Relaxed structures from a DFT study of GaCl3 adsorbed on amorphous InGaZnO4 with 6.9 OH per nm²

They can include metastable forms and reference structures, such as a clean host or a free molecule. Learned potentials proposed many of the starting structures, and made any amorphous part.

A slab (Cl3Ga13H14In12O55Zn12), relaxed in r2SCAN+rVV10 with the first 49 atoms held:
109
Lattice="10.829 0 0 0.3179 10.7511 0 0 0 33" pbc="T T F"
H 6.159 1.301 5.038
H 9.985 6.903 5
O 6.706 1.677 5.732
H 1.831 8.44 5.737
O 10.09 6.826 5.95
H 6.772 5.285 6.134
O 8.868 9.608 6.05
O 2.513 8.651 6.381
H 3.297 10.146 6.561
Zn 3.717 7.121 6.902
Zn 6.086 3.032 7.03
O 6.423 4.947 6.963
O 2.601 5.678 7.016
In 7.698 0.346 7.124
Zn 0.766 6.134 7.088
Ga 9.493 8.29 7.071
O 3.888 10.652 7.162
O 5.386 7.717 7.442
O 4.489 2.702 8.114
O 0.259 7.92 8.051
O 1.716 3.176 8.243
Zn 1.709 9.127 8.236
Ga 4.83 9.322 8.173
O 7.258 2.042 8.269
In 2.622 1.39 8.402
H 9.552 5.044 8.396
O 10.501 5.272 8.447
O 8.415 7.617 8.45
O 6.345 10.305 8.376
In 3.377 4.463 8.578
In 6.727 6.307 8.645
O 9.246 10.389 8.787
O 0.994 0.127 8.881
O 3.435 8.629 9.243
In 5.629 1.426 9.6
O 8.09 4.944 9.619
O 4.987 5.459 9.582
Ga 10.218 0.599 9.681
O 9.913 2.411 9.734
Zn 8.079 2.971 9.749
In 10.23 7.105 9.838
In 7.68 9.351 9.783
In 0.573 3.853 9.89
O 3.678 0.929 10.12
O 2.184 5.177 10.183
Zn 4.381 7.154 10.381
O 6.287 7.765 10.385
O 6.467 2.804 10.964
Zn 2.419 8.977 10.968
O 0.57 8.496 10.888
O 6.593 0.078 10.979
O 1.535 2.353 11.11
O 10.393 5.529 11.211
Zn 5.676 4.577 11.294
O 8.774 8.326 11.421
O 9.965 0.343 11.522
Ga 8.677 4.957 11.452
Ga 2.893 1.195 11.861
O 3.301 7.317 11.904
Ga 7.132 7.549 12.081
Ga 10.282 9.338 12.078
O 8.892 3.269 12.207
O 7.181 5.721 12.216
In 2.313 5.425 12.275
O 3.04 10.109 12.329
In 10.755 2.18 12.447
In 6.544 1.284 12.589
O 4.26 4.604 12.656
O 4.451 1.651 12.862
Zn 4.091 8.614 13.145
O 5.996 8.502 13.176
O 1.638 1.35 13.454
O 0.999 4.061 13.516
Ga 4.717 3.236 13.764
O 1.324 6.601 13.824
O 10.81 9.643 13.823
O 6.589 2.961 13.99
Ga 8.396 3.334 14.037
O 7.408 0.079 14.108
Zn 1.898 10.308 14.178
H 1.877 7.274 14.278
O 8.4 7.94 14.297
O 9.751 2.112 14.448
O 9.14 4.97 14.386
Ga 7.053 9.195 14.512
Ga 0.232 5.335 14.724
O 2.895 8.679 14.727
Zn 9.231 0.323 14.762
In 1.525 2.561 15.108
Zn 10.352 8.422 15.223
O 3.619 3.132 15.262
Ga 8.529 6.418 15.299
H 3.323 8.72 15.588
O 10.276 6.676 15.906
O 1.43 0.66 16
H 3.891 3.653 16.038
O 6.196 8.818 16.096
O 0.875 4.248 16.183
O 9.963 10.007 16.341
O 7.025 6.347 16.373
H 6.614 7.265 16.432
H 0.68 0.417 16.559
H 6.195 9.505 16.767
H 0.322 4.246 16.971
Cl 7.967 3.445 17.072
H 9.383 9.947 17.103
Cl 4.612 4.742 17.81
Ga 6.748 5.121 17.788
Cl 7.487 6.006 19.584

A slab (Cl3Ga13H14In12O55Zn12), relaxed in r2SCAN+rVV10 with the first 49 atoms held:
109
Lattice="10.829 0 0 0.3179 10.7511 0 0 0 33" pbc="T T F"
H 6.159 1.301 5.038
H 9.985 6.903 5
O 6.706 1.677 5.732
H 1.831 8.44 5.737
O 10.09 6.826 5.95
H 6.772 5.285 6.134
O 8.868 9.608 6.05
O 2.513 8.651 6.381
H 3.297 10.146 6.561
Zn 3.717 7.121 6.902
Zn 6.086 3.032 7.03
O 6.423 4.947 6.963
O 2.601 5.678 7.016
In 7.698 0.346 7.124
Zn 0.766 6.134 7.088
Ga 9.493 8.29 7.071
O 3.888 10.652 7.162
O 5.386 7.717 7.442
O 4.489 2.702 8.114
O 0.259 7.92 8.051
O 1.716 3.176 8.243
Zn 1.709 9.127 8.236
Ga 4.83 9.322 8.173
O 7.258 2.042 8.269
In 2.622 1.39 8.402
H 9.552 5.044 8.396
O 10.501 5.272 8.447
O 8.415 7.617 8.45
O 6.345 10.305 8.376
In 3.377 4.463 8.578
In 6.727 6.307 8.645
O 9.246 10.389 8.787
O 0.994 0.127 8.881
O 3.435 8.629 9.243
In 5.629 1.426 9.6
O 8.09 4.944 9.619
O 4.987 5.459 9.582
Ga 10.218 0.599 9.681
O 9.913 2.411 9.734
Zn 8.079 2.971 9.749
In 10.23 7.105 9.838
In 7.68 9.351 9.783
In 0.573 3.853 9.89
O 3.678 0.929 10.12
O 2.184 5.177 10.183
Zn 4.381 7.154 10.381
O 6.287 7.765 10.385
O 6.467 2.804 10.964
Zn 2.419 8.977 10.968
O 6.612 0.107 10.938
O 0.605 8.443 10.921
O 1.537 2.355 11.094
O 10.387 5.526 11.219
Zn 5.681 4.589 11.283
Ga 8.66 4.971 11.437
O 8.827 8.33 11.354
O 10.022 0.315 11.527
Ga 2.889 1.226 11.85
O 3.355 7.36 11.952
Ga 10.315 9.307 12.102
O 8.882 3.268 12.179
O 7.148 5.709 12.181
Ga 7.209 7.565 12.164
In 2.319 5.458 12.266
O 2.96 10.137 12.33
In 10.741 2.177 12.415
In 6.56 1.274 12.566
O 4.22 4.53 12.609
O 4.445 1.563 12.949
Zn 4.236 8.783 12.969
O 6.089 8.773 13.051
O 1.661 1.419 13.451
O 0.926 4.095 13.473
Ga 4.702 3.21 13.759
O 1.382 6.627 13.854
O 10.893 9.604 13.852
O 7.579 0.123 13.961
O 6.567 2.944 14.024
Ga 8.376 3.31 13.986
O 8.233 7.742 13.951
Zn 1.893 10.37 14.149
O 9.765 2.129 14.437
Ga 7.265 9.248 14.442
O 9.06 4.901 14.503
H 2.062 6.909 14.488
Ga 10.986 5.361 14.673
H 4.351 10.656 14.674
Zn 9.37 0.317 14.802
O 3.841 9.848 14.86
In 1.434 2.637 15.075
O 3.577 3.203 15.268
Ga 8.482 6.482 15.268
Zn 10.751 8.452 15.442
Cl 4.275 6.717 15.455
H 3.627 4.022 15.78
O 10.231 6.688 15.791
O 0.99 0.762 15.903
O 6.295 9.018 16.027
O 9.214 9.609 16.017
O 0.949 4.366 16.142
Ga 4.393 8.791 16.327
H 6.444 6.177 16.42
H 6.714 8.218 16.455
O 7.283 6.609 16.62
Cl 1.81 8.592 16.707
H 1.283 0.413 16.753
H 9.043 9.772 16.949
H 0.493 4.454 16.985
Cl 4.471 9.315 18.406

A slab (Cl3Ga13H14In12O55Zn12), relaxed in r2SCAN+rVV10 with the first 49 atoms held:
109
Lattice="10.829 0 0 0.3179 10.7511 0 0 0 33" pbc="T T F"
H 6.159 1.301 5.038
H 9.985 6.903 5
O 6.706 1.677 5.732
H 1.831 8.44 5.737
O 10.09 6.826 5.95
H 6.772 5.285 6.134
O 8.868 9.608 6.05
O 2.513 8.651 6.381
H 3.297 10.146 6.561
Zn 3.717 7.121 6.902
Zn 6.086 3.032 7.03
O 6.423 4.947 6.963
O 2.601 5.678 7.016
In 7.698 0.346 7.124
Zn 0.766 6.134 7.088
Ga 9.493 8.29 7.071
O 3.888 10.652 7.162
O 5.386 7.717 7.442
O 4.489 2.702 8.114
O 0.259 7.92 8.051
O 1.716 3.176 8.243
Zn 1.709 9.127 8.236
Ga 4.83 9.322 8.173
O 7.258 2.042 8.269
In 2.622 1.39 8.402
H 9.552 5.044 8.396
O 10.501 5.272 8.447
O 8.415 7.617 8.45
O 6.345 10.305 8.376
In 3.377 4.463 8.578
In 6.727 6.307 8.645
O 9.246 10.389 8.787
O 0.994 0.127 8.881
O 3.435 8.629 9.243
In 5.629 1.426 9.6
O 8.09 4.944 9.619
O 4.987 5.459 9.582
Ga 10.218 0.599 9.681
O 9.913 2.411 9.734
Zn 8.079 2.971 9.749
In 10.23 7.105 9.838
In 7.68 9.351 9.783
In 0.573 3.853 9.89
O 3.678 0.929 10.12
O 2.184 5.177 10.183
Zn 4.381 7.154 10.381
O 6.287 7.765 10.385
O 6.467 2.804 10.964
Zn 2.419 8.977 10.968
O 0.566 8.537 10.809
O 6.587 0.085 10.992
O 10.419 5.548 11.209
O 1.515 2.344 11.286
Zn 5.68 4.583 11.297
Ga 8.69 4.998 11.428
O 8.769 8.309 11.415
O 9.966 0.342 11.519
Ga 2.924 1.227 11.83
O 3.273 7.343 11.888
Ga 10.273 9.325 12.048
Ga 7.125 7.566 12.101
O 8.905 3.32 12.162
O 7.182 5.734 12.205
In 2.258 5.445 12.281
O 2.99 10.18 12.303
In 6.51 1.282 12.616
In 10.707 2.103 12.586
O 4.224 4.636 12.635
O 4.4 1.692 12.893
Zn 4.077 8.601 13.14
O 5.964 8.562 13.11
O 0.914 4.118 13.549
O 10.891 9.459 13.728
Ga 4.702 3.296 13.765
O 1.297 6.65 13.794
O 1.496 1.298 13.854
O 6.554 3.008 13.964
Ga 8.343 3.461 13.95
Zn 1.837 10.162 13.96
O 7.226 0.129 14.234
H 1.821 7.324 14.268
O 9.568 2.148 14.412
O 8.26 8 14.407
O 9.085 5.037 14.457
Ga 6.882 9.21 14.578
Ga 10.972 5.489 14.743
O 2.955 8.745 14.739
In 1.497 2.812 15.186
Zn 10.148 8.536 15.181
Zn 8.721 0.706 15.297
O 3.644 3.244 15.313
Ga 8.376 6.444 15.443
H 3.534 8.882 15.503
H 3.834 3.944 15.949
O 10.167 6.794 15.913
O 5.754 8.993 15.993
O 1.055 4.596 16.172
O 6.883 6.05 16.332
O 10.056 10.156 16.3
H 0.386 0.771 16.512
H 6.374 6.859 16.483
H 5.872 9.65 16.686
O 0.634 1.661 16.828
H 0.656 4.647 17.056
Cl 8.157 2.194 17.203
H 9.849 10.058 17.239
Ga 10.192 2.049 18.157
Cl 10.683 3.949 19.03
Cl 10.12 0.325 19.443

A slab (Cl3Ga13H14In12O55Zn12), relaxed in r2SCAN+rVV10 with the first 49 atoms held:
109
Lattice="10.829 0 0 0.3179 10.7511 0 0 0 33" pbc="T T F"
H 6.159 1.301 5.038
H 9.985 6.903 5
O 6.706 1.677 5.732
H 1.831 8.44 5.737
O 10.09 6.826 5.95
H 6.772 5.285 6.134
O 8.868 9.608 6.05
O 2.513 8.651 6.381
H 3.297 10.146 6.561
Zn 3.717 7.121 6.902
Zn 6.086 3.032 7.03
O 6.423 4.947 6.963
O 2.601 5.678 7.016
In 7.698 0.346 7.124
Zn 0.766 6.134 7.088
Ga 9.493 8.29 7.071
O 3.888 10.652 7.162
O 5.386 7.717 7.442
O 4.489 2.702 8.114
O 0.259 7.92 8.051
O 1.716 3.176 8.243
Zn 1.709 9.127 8.236
Ga 4.83 9.322 8.173
O 7.258 2.042 8.269
In 2.622 1.39 8.402
H 9.552 5.044 8.396
O 10.501 5.272 8.447
O 8.415 7.617 8.45
O 6.345 10.305 8.376
In 3.377 4.463 8.578
In 6.727 6.307 8.645
O 9.246 10.389 8.787
O 0.994 0.127 8.881
O 3.435 8.629 9.243
In 5.629 1.426 9.6
O 8.09 4.944 9.619
O 4.987 5.459 9.582
Ga 10.218 0.599 9.681
O 9.913 2.411 9.734
Zn 8.079 2.971 9.749
In 10.23 7.105 9.838
In 7.68 9.351 9.783
In 0.573 3.853 9.89
O 3.678 0.929 10.12
O 2.184 5.177 10.183
Zn 4.381 7.154 10.381
O 6.287 7.765 10.385
O 6.467 2.804 10.964
Zn 2.419 8.977 10.968
O 0.551 8.522 10.881
O 6.583 0.079 10.975
O 1.533 2.346 11.213
O 10.408 5.533 11.198
Zn 5.671 4.572 11.289
Ga 8.687 4.979 11.439
O 9.979 0.35 11.53
O 8.748 8.299 11.463
Ga 2.919 1.218 11.853
O 3.31 7.355 11.908
Ga 7.084 7.528 12.06
Ga 10.236 9.338 12.079
O 8.905 3.305 12.193
O 7.175 5.708 12.198
In 2.295 5.459 12.275
O 3.032 10.146 12.309
In 10.744 2.189 12.538
In 6.536 1.286 12.599
O 4.244 4.63 12.639
O 4.435 1.698 12.866
O 6.023 8.435 13.205
Zn 4.118 8.599 13.222
O 0.998 4.085 13.527
O 1.526 1.287 13.684
O 1.227 6.652 13.72
Ga 4.746 3.296 13.766
O 10.709 9.598 13.835
Zn 1.807 10.164 13.929
O 7.399 0.041 14.042
O 6.594 2.981 13.987
Ga 8.38 3.453 14.007
H 1.766 7.325 14.198
O 9.113 5.085 14.401
O 9.66 2.174 14.465
Ga 6.871 9.265 14.643
Zn 9.163 0.358 14.71
Ga 0.177 5.433 14.709
O 2.772 8.651 14.658
O 8.252 8.121 14.993
In 1.612 2.721 15.137
O 3.688 3.281 15.295
Zn 10.24 8.534 15.43
H 3.166 8.765 15.537
Ga 8.482 6.396 15.606
O 5.428 9.423 15.706
H 4.101 2.819 16.05
O 10.304 6.73 15.96
O 0.906 4.395 16.139
H 5.394 10.186 16.294
O 10.234 10.3 16.344
H 0.487 0.694 16.534
O 7.204 5.554 16.517
O 1.308 1.23 16.64
H 0.586 4.52 17.037
H 6.593 6.136 16.977
H 9.755 10.345 17.178
Cl 4.358 1.303 17.625
Cl 2.534 9.148 17.867
Ga 2.325 0.552 18.066
Cl 1.549 1.344 19.89

A slab (Cl3Ga13H14In12O55Zn12), relaxed in r2SCAN+rVV10 with the first 49 atoms held:
109
Lattice="10.829 0 0 0.3179 10.7511 0 0 0 33" pbc="T T F"
H 6.159 1.301 5.038
H 9.985 6.903 5
O 6.706 1.677 5.732
H 1.831 8.44 5.737
O 10.09 6.826 5.95
H 6.772 5.285 6.134
O 8.868 9.608 6.05
O 2.513 8.651 6.381
H 3.297 10.146 6.561
Zn 3.717 7.121 6.902
Zn 6.086 3.032 7.03
O 6.423 4.947 6.963
O 2.601 5.678 7.016
In 7.698 0.346 7.124
Zn 0.766 6.134 7.088
Ga 9.493 8.29 7.071
O 3.888 10.652 7.162
O 5.386 7.717 7.442
O 4.489 2.702 8.114
O 0.259 7.92 8.051
O 1.716 3.176 8.243
Zn 1.709 9.127 8.236
Ga 4.83 9.322 8.173
O 7.258 2.042 8.269
In 2.622 1.39 8.402
H 9.552 5.044 8.396
O 10.501 5.272 8.447
O 8.415 7.617 8.45
O 6.345 10.305 8.376
In 3.377 4.463 8.578
In 6.727 6.307 8.645
O 9.246 10.389 8.787
O 0.994 0.127 8.881
O 3.435 8.629 9.243
In 5.629 1.426 9.6
O 8.09 4.944 9.619
O 4.987 5.459 9.582
Ga 10.218 0.599 9.681
O 9.913 2.411 9.734
Zn 8.079 2.971 9.749
In 10.23 7.105 9.838
In 7.68 9.351 9.783
In 0.573 3.853 9.89
O 3.678 0.929 10.12
O 2.184 5.177 10.183
Zn 4.381 7.154 10.381
O 6.287 7.765 10.385
O 6.467 2.804 10.964
Zn 2.419 8.977 10.968
O 0.565 8.505 10.879
O 6.583 0.073 10.974
O 1.54 2.362 11.122
O 10.402 5.539 11.211
Zn 5.668 4.572 11.287
Ga 8.684 4.971 11.43
O 8.762 8.325 11.448
O 9.967 0.345 11.523
Ga 2.903 1.198 11.873
O 3.298 7.313 11.904
Ga 7.114 7.523 12.072
Ga 10.283 9.339 12.083
O 8.917 3.309 12.211
O 7.186 5.705 12.2
In 2.295 5.421 12.283
O 3.054 10.103 12.332
In 10.76 2.181 12.458
In 6.532 1.267 12.589
O 4.247 4.591 12.634
O 4.449 1.668 12.895
O 6.003 8.508 13.171
Zn 4.087 8.593 13.158
O 1.645 1.339 13.457
O 0.958 4.06 13.544
Ga 4.764 3.274 13.776
O 1.302 6.581 13.824
O 10.811 9.612 13.829
O 6.614 2.896 14.005
Ga 8.4 3.344 14.016
O 7.446 0.057 14.07
Zn 1.891 10.298 14.188
H 1.841 7.273 14.265
O 9.742 2.097 14.436
O 8.4 7.885 14.432
Ga 7.119 9.167 14.453
O 9.113 4.885 14.649
O 2.894 8.673 14.731
Zn 9.262 0.308 14.769
Ga 0.195 5.344 14.78
In 1.551 2.573 15.095
Zn 10.293 8.385 15.227
O 3.656 3.191 15.286
Cl 6.163 5.811 15.492
Ga 8.376 6.362 15.513
H 3.274 8.665 15.616
H 3.766 3.941 15.883
O 10.277 6.657 15.947
O 1.452 0.677 16.002
O 6.243 9.276 16.144
O 0.994 4.275 16.199
O 9.961 10 16.348
H 6.142 10.206 16.388
H 0.706 0.433 16.566
H 0.548 4.311 17.049
H 9.364 10.005 17.107
O 8.021 7.089 17.337
H 8.877 7.352 17.703
Ga 6.662 8.291 17.74
Cl 4.847 7.537 18.537
Cl 7.693 9.838 18.878

A slab (Cl3Ga13H14In12O55Zn12), relaxed in r2SCAN+rVV10 with the first 49 atoms held:
109
Lattice="10.829 0 0 0.3179 10.7511 0 0 0 33" pbc="T T F"
H 6.159 1.301 5.038
H 9.985 6.903 5
O 6.706 1.677 5.732
H 1.831 8.44 5.737
O 10.09 6.826 5.95
H 6.772 5.285 6.134
O 8.868 9.608 6.05
O 2.513 8.651 6.381
H 3.297 10.146 6.561
Zn 3.717 7.121 6.902
Zn 6.086 3.032 7.03
O 6.423 4.947 6.963
O 2.601 5.678 7.016
In 7.698 0.346 7.124
Zn 0.766 6.134 7.088
Ga 9.493 8.29 7.071
O 3.888 10.652 7.162
O 5.386 7.717 7.442
O 4.489 2.702 8.114
O 0.259 7.92 8.051
O 1.716 3.176 8.243
Zn 1.709 9.127 8.236
Ga 4.83 9.322 8.173
O 7.258 2.042 8.269
In 2.622 1.39 8.402
H 9.552 5.044 8.396
O 10.501 5.272 8.447
O 8.415 7.617 8.45
O 6.345 10.305 8.376
In 3.377 4.463 8.578
In 6.727 6.307 8.645
O 9.246 10.389 8.787
O 0.994 0.127 8.881
O 3.435 8.629 9.243
In 5.629 1.426 9.6
O 8.09 4.944 9.619
O 4.987 5.459 9.582
Ga 10.218 0.599 9.681
O 9.913 2.411 9.734
Zn 8.079 2.971 9.749
In 10.23 7.105 9.838
In 7.68 9.351 9.783
In 0.573 3.853 9.89
O 3.678 0.929 10.12
O 2.184 5.177 10.183
Zn 4.381 7.154 10.381
O 6.287 7.765 10.385
O 6.467 2.804 10.964
Zn 2.419 8.977 10.968
O 6.638 0.123 10.942
O 0.576 8.438 11.01
O 1.549 2.331 11.207
O 10.389 5.531 11.207
Zn 5.703 4.593 11.261
O 8.786 8.312 11.321
Ga 8.663 4.978 11.441
O 10.029 0.351 11.524
Ga 2.93 1.209 11.88
O 3.267 7.334 11.867
Ga 10.17 9.353 12.063
O 8.906 3.28 12.179
O 7.146 5.713 12.167
Ga 7.16 7.571 12.178
In 2.343 5.429 12.264
O 3.021 10.087 12.413
In 10.751 2.192 12.514
In 6.513 1.288 12.578
O 4.275 4.632 12.607
H 0.582 7.183 12.85
O 4.422 1.71 12.905
O 5.963 8.769 13.026
Zn 4.111 8.44 13.2
O 1.026 4.132 13.497
O 1.111 6.756 13.542
O 1.58 1.348 13.681
Ga 4.766 3.322 13.766
O 10.667 9.617 13.811
Zn 1.71 10.211 13.842
O 8.172 7.797 13.907
O 7.468 0.081 13.963
O 6.598 2.967 13.999
Ga 8.386 3.394 13.99
O 9.128 5.012 14.359
Ga 7.069 9.216 14.442
O 9.718 2.169 14.474
Ga 10.959 5.494 14.588
Zn 9.187 0.353 14.736
In 1.599 2.805 15.113
Ga 8.408 6.518 15.217
Cl 3.908 7.357 15.198
O 3.656 3.463 15.27
H 2.48 8.597 15.628
Zn 10.691 8.61 15.557
H 3.693 4.349 15.659
O 1.82 9.349 15.693
O 10.179 6.845 15.76
O 0.97 4.578 16.065
O 7.062 5.928 16.222
O 7.038 9.013 16.237
Cl 4.096 0.377 16.28
O 9.953 10.223 16.422
H 6.52 6.675 16.499
O 1.121 1.374 16.681
H 6.284 9.436 16.662
H 0.175 1.163 16.756
H 0.574 4.716 16.931
H 9.142 10.018 16.908
Ga 2.443 10.58 17.002
Cl 2.195 9.771 18.944

A slab (Ga12H14In12O55Zn12), relaxed in r2SCAN+rVV10 with the first 49 atoms held:
105
Lattice="10.829 0 0 0.3179 10.7511 0 0 0 29" pbc="T T F"
H 6.159 1.301 5.038
H 9.985 6.903 5
O 6.706 1.677 5.732
H 1.831 8.44 5.737
O 10.09 6.826 5.95
H 6.772 5.285 6.134
O 8.868 9.608 6.05
O 2.513 8.651 6.381
H 3.297 10.146 6.561
Zn 3.717 7.121 6.902
Zn 6.086 3.032 7.03
O 6.423 4.947 6.963
O 2.601 5.678 7.016
In 7.698 0.346 7.124
Zn 0.766 6.134 7.088
Ga 9.493 8.29 7.071
O 3.888 10.652 7.162
O 5.386 7.717 7.442
O 4.489 2.702 8.114
O 0.259 7.92 8.051
O 1.716 3.176 8.243
Zn 1.709 9.127 8.236
Ga 4.83 9.322 8.173
O 7.258 2.042 8.269
In 2.622 1.39 8.402
H 9.552 5.044 8.396
O 10.501 5.272 8.447
O 8.415 7.617 8.45
O 6.345 10.305 8.376
In 3.377 4.463 8.578
In 6.727 6.307 8.645
O 9.246 10.389 8.787
O 0.994 0.127 8.881
O 3.435 8.629 9.243
In 5.629 1.426 9.6
O 8.09 4.944 9.619
O 4.987 5.459 9.582
Ga 10.218 0.599 9.681
O 9.913 2.411 9.734
Zn 8.079 2.971 9.749
In 10.23 7.105 9.838
In 7.68 9.351 9.783
In 0.573 3.853 9.89
O 3.678 0.929 10.12
O 2.184 5.177 10.183
Zn 4.381 7.154 10.381
O 6.287 7.765 10.385
O 6.467 2.804 10.964
Zn 2.419 8.977 10.968
O 6.569 0.076 10.969
O 0.601 8.415 11.004
O 1.553 2.373 11.13
O 10.394 5.518 11.205
Zn 5.71 4.597 11.275
O 8.812 8.327 11.326
Ga 8.68 4.948 11.438
O 9.997 0.339 11.509
Ga 2.921 1.243 11.878
O 3.346 7.354 11.932
Ga 10.244 9.345 12.1
O 8.914 3.256 12.194
In 2.381 5.383 12.249
O 7.176 5.694 12.18
Ga 7.239 7.539 12.186
O 3.017 10.129 12.358
In 10.772 2.151 12.46
In 6.61 1.297 12.571
O 4.297 4.585 12.646
Zn 4.288 8.824 12.806
O 4.491 1.644 12.881
H 0.899 7.336 13.134
O 6.042 8.622 13.172
O 1.69 1.369 13.484
O 1.041 4.083 13.507
O 1.327 6.64 13.653
Ga 4.781 3.236 13.771
O 10.786 9.627 13.815
O 8.291 7.785 13.921
O 7.574 0.088 13.974
O 6.637 2.944 14.025
Ga 8.441 3.346 14.016
Zn 1.879 10.353 14.217
O 9.164 4.955 14.447
O 9.792 2.123 14.458
Ga 7.234 9.216 14.466
Ga 0.202 5.407 14.628
Zn 9.343 0.284 14.787
H 2.296 7.978 14.794
In 1.525 2.66 15.104
O 3.665 3.215 15.273
Ga 8.542 6.522 15.252
O 2.15 8.782 15.316
Zn 11.01 8.552 15.566
O 10.32 6.803 15.742
H 3.799 3.949 15.882
O 1.371 0.845 16.062
O 1.014 4.452 16.111
O 6.927 9.074 16.247
O 7.181 6.189 16.354
O 9.995 10.014 16.421
H 6.792 7.034 16.619
H 6.397 9.789 16.611
H 0.694 0.66 16.722
H 9.181 9.715 16.847
H 0.561 4.567 16.952
